Relaxed structures: Im-3m Na(110) on Fd-3m YPt2(111)

8 cells of Na(110) on 4 of YPt2(111), with [3-31] along [1-21]; the film is strained by +3.8% and −1.8% in the plane and −0.5% along its normal. The learned potential PET-MAD placed the film on the substrate, for up to three pairs of terminations. DFT then relaxed up to 6 Å on each side of the interface, with the rest of the substrate held and the rest of the film rigid, and the same atoms of each slab alone.

The interface (Na32Pt48Y24), relaxed in r2SCAN+rVV10:
104
Lattice="0 9.348 0 -10.7942 0 0 0 0 35.84" pbc="T T F"
Y -10.788 0 6.615
Y -5.391 0 6.615
Y -8.09 4.674 6.615
Y -2.692 4.674 6.615
Pt -5.405 3.107 6.966
Pt -0.008 3.107 6.966
Pt -8.103 7.782 6.966
Pt -2.706 7.782 6.966
Y -8.093 1.556 7.752
Y -2.696 1.556 7.752
Y -10.792 6.23 7.752
Y -5.395 6.23 7.752
Pt -9.454 3.899 9.247
Pt -6.748 3.888 9.246
Pt -4.057 3.899 9.247
Pt -1.351 3.888 9.246
Pt -9.447 8.562 9.246
Pt -6.755 8.573 9.247
Pt -4.05 8.562 9.246
Pt -1.358 8.573 9.247
Pt -10.79 1.564 9.252
Pt -5.393 1.564 9.252
Pt -8.091 6.238 9.252
Pt -2.694 6.238 9.252
Y -8.094 1.56 10.982
Y -2.697 1.56 10.982
Y -10.793 6.234 10.982
Y -5.396 6.234 10.982
Pt -5.397 0 11.447
Pt 0 0 11.447
Pt -8.096 4.674 11.447
Pt -2.699 4.674 11.447
Y -5.397 3.116 11.997
Y 0 3.116 11.997
Y -8.096 7.79 11.997
Y -2.699 7.79 11.997
Pt -6.75 0.781 13.62
Pt -4.05 0.781 13.588
Pt -1.349 0.776 13.643
Pt -8.107 3.109 13.605
Pt -2.696 3.113 13.637
Pt -1.313 5.428 13.603
Pt -4.017 5.466 13.643
Pt -5.399 7.786 13.644
Pt -0.011 7.783 13.635
Pt -9.446 0.765 13.682
Pt -6.709 5.42 13.653
Pt -9.406 5.48 13.67
Y -8.047 7.819 15.249
Y -10.781 3.106 15.273
Y -5.398 3.054 15.303
Y -2.732 7.846 15.285
Pt -2.76 1.534 15.788
Pt -8.039 1.637 15.826
Pt -5.347 6.207 15.844
Pt -0.051 6.228 15.809
Y -2.713 4.718 16.542
Y -8.071 4.66 16.612
Y -10.787 9.334 16.698
Y -5.385 0.016 16.932
Pt -1.353 2.429 17.815
Pt -8.145 9.293 17.836
Pt -9.483 2.33 17.942
Pt -4.047 2.412 17.918
Pt -10.777 4.651 17.929
Pt -9.391 6.977 17.871
Pt -6.793 7.015 17.9
Pt -2.616 9.338 17.909
Pt -6.752 2.374 18.04
Pt -5.413 4.662 18.012
Pt -4.007 7.019 18.009
Pt -1.381 7.008 17.954
Na -2.409 4.874 19.872
Na -8.522 4.363 19.951
Na -0.49 1.648 20.355
Na -10.556 7.492 20.392
Na -7.597 0.588 20.481
Na -5.839 6.4 20.481
Na -3.457 8.728 20.526
Na -5.083 2.854 20.568
Na -0.126 4.573 23.166
Na -8.235 6.977 23.32
Na -2.795 2.212 23.386
Na -6.981 3.478 23.435
Na -4.091 5.698 23.432
Na -9.595 1.058 23.486
Na -1.476 8.104 23.489
Na -5.537 9.27 23.48
Na -7.55 0.512 26.383
Na -0.804 1.681 26.383
Na -4.852 2.849 26.383
Na -8.9 4.018 26.383
Na -2.153 5.186 26.383
Na -6.201 6.355 26.383
Na -10.249 7.523 26.383
Na -3.502 8.692 26.383
Na -9.574 1.101 29.323
Na -2.828 2.269 29.323
Na -6.876 3.438 29.323
Na -0.129 4.606 29.323
Na -4.177 5.774 29.323
Na -8.225 6.943 29.323
Na -1.478 8.111 29.323
Na -5.526 9.28 29.323

The strained slab of Im-3m Na(110) alone (Na32), relaxed in r2SCAN+rVV10:
32
Lattice="0 9.348 0 -10.7942 0 0 0 0 22.4" pbc="T T F"
Na -7.596 0.474 6.828
Na -0.838 1.642 6.831
Na -4.888 2.806 6.83
Na -8.931 3.99 6.84
Na -2.19 5.16 6.841
Na -6.231 6.32 6.809
Na -10.284 7.49 6.822
Na -3.534 8.657 6.834
Na -9.598 1.083 9.72
Na -2.851 2.252 9.723
Na -6.9 3.415 9.718
Na -0.153 4.596 9.729
Na -4.218 5.761 9.721
Na -8.245 6.92 9.712
Na -1.5 8.092 9.72
Na -5.552 9.27 9.717
Na -7.556 0.519 12.651
Na -0.81 1.688 12.651
Na -4.858 2.856 12.651
Na -8.905 4.025 12.651
Na -2.159 5.193 12.651
Na -6.207 6.362 12.651
Na -10.255 7.53 12.651
Na -3.508 8.699 12.651
Na -9.58 1.107 15.591
Na -2.834 2.276 15.591
Na -6.881 3.444 15.591
Na -0.135 4.613 15.591
Na -4.183 5.782 15.591
Na -8.231 6.95 15.591
Na -1.484 8.118 15.591
Na -5.532 9.287 15.591

The interface (Na32Pt48Y24), relaxed in r2SCAN+rVV10:
104
Lattice="0 9.348 0 -10.7942 0 0 0 0 35.84" pbc="T T F"
Pt -8.096 0.035 6.683
Pt -2.699 0.035 6.683
Pt -9.419 2.329 6.678
Pt -6.769 2.327 6.676
Pt -4.022 2.329 6.678
Pt -1.372 2.327 6.676
Pt -5.397 4.708 6.683
Pt 0 4.708 6.683
Pt -9.467 7.001 6.676
Pt -6.72 7.003 6.678
Pt -4.07 7.001 6.676
Pt -1.323 7.003 6.678
Y -10.792 0.003 7.788
Y -5.395 0.003 7.788
Y -8.094 4.676 7.788
Y -2.696 4.676 7.788
Pt -5.398 3.114 8.802
Pt -0.001 3.114 8.802
Pt -8.097 7.788 8.802
Pt -2.7 7.788 8.802
Y -8.094 1.558 9.256
Y -2.697 1.558 9.256
Y -10.793 6.232 9.256
Y -5.396 6.232 9.256
Pt -5.397 1.558 10.956
Pt 0 1.558 10.956
Pt -9.445 3.895 10.956
Pt -6.746 3.895 10.956
Pt -4.048 3.895 10.956
Pt -1.349 3.895 10.956
Pt -8.096 6.232 10.956
Pt -2.699 6.232 10.956
Pt -9.445 8.569 10.956
Pt -6.746 8.569 10.956
Pt -4.048 8.569 10.956
Pt -1.349 8.569 10.956
Y -8.096 1.558 12.608
Y -2.699 1.558 12.608
Y -5.397 6.232 12.608
Y 0 6.232 12.608
Pt -8.101 4.669 13.124
Pt -5.363 9.332 13.129
Pt -0.026 9.339 13.127
Pt -2.707 4.693 13.152
Y -5.39 3.125 13.623
Y -0.007 3.124 13.617
Y -8.093 7.801 13.582
Y -2.698 7.793 13.642
Pt -9.438 0.776 15.301
Pt -6.748 0.769 15.296
Pt -8.088 3.099 15.324
Pt -2.691 3.102 15.345
Pt -9.452 5.433 15.348
Pt -6.726 5.431 15.329
Pt -0.002 7.771 15.339
Pt -4.041 0.768 15.383
Pt -1.349 0.769 15.379
Pt -4.036 5.444 15.432
Pt -1.349 5.447 15.4
Pt -5.385 7.765 15.352
Y -8.106 7.693 16.728
Y -5.339 3.087 16.825
Y -0.027 3.107 16.813
Y -2.682 7.816 16.868
Pt -8.082 1.516 17.58
Pt -2.682 1.612 17.693
Pt -5.468 6.221 17.708
Pt -10.767 6.256 17.693
Y -8.082 4.608 17.834
Y -10.666 9.344 17.834
Y -5.52 9.305 17.826
Y -2.678 4.669 17.973
Na -7.768 7.471 20.161
Na -1.195 2.099 20.285
Na -5.693 4.447 20.314
Na -4.207 7.196 20.308
Na -4.105 1.534 20.388
Na -8.257 1.689 20.386
Na -10.362 4.912 20.372
Na -1.023 7.589 20.38
Na -8.038 4.479 23.229
Na -6.534 0.896 23.323
Na -9.472 8.017 23.327
Na -3.971 3.382 23.422
Na -1.428 5.597 23.375
Na -2.639 9.164 23.374
Na -10.677 2.139 23.473
Na -5.423 6.822 23.507
Na -4.671 0.401 26.351
Na -8.719 1.57 26.351
Na -1.972 2.738 26.351
Na -6.02 3.907 26.351
Na -10.068 5.075 26.351
Na -3.321 6.244 26.351
Na -7.369 7.412 26.351
Na -0.623 8.581 26.351
Na -6.695 0.99 29.291
Na -10.742 2.158 29.291
Na -3.996 3.327 29.291
Na -8.044 4.495 29.291
Na -1.297 5.664 29.291
Na -5.345 6.832 29.291
Na -9.393 8.001 29.291
Na -2.647 9.169 29.291
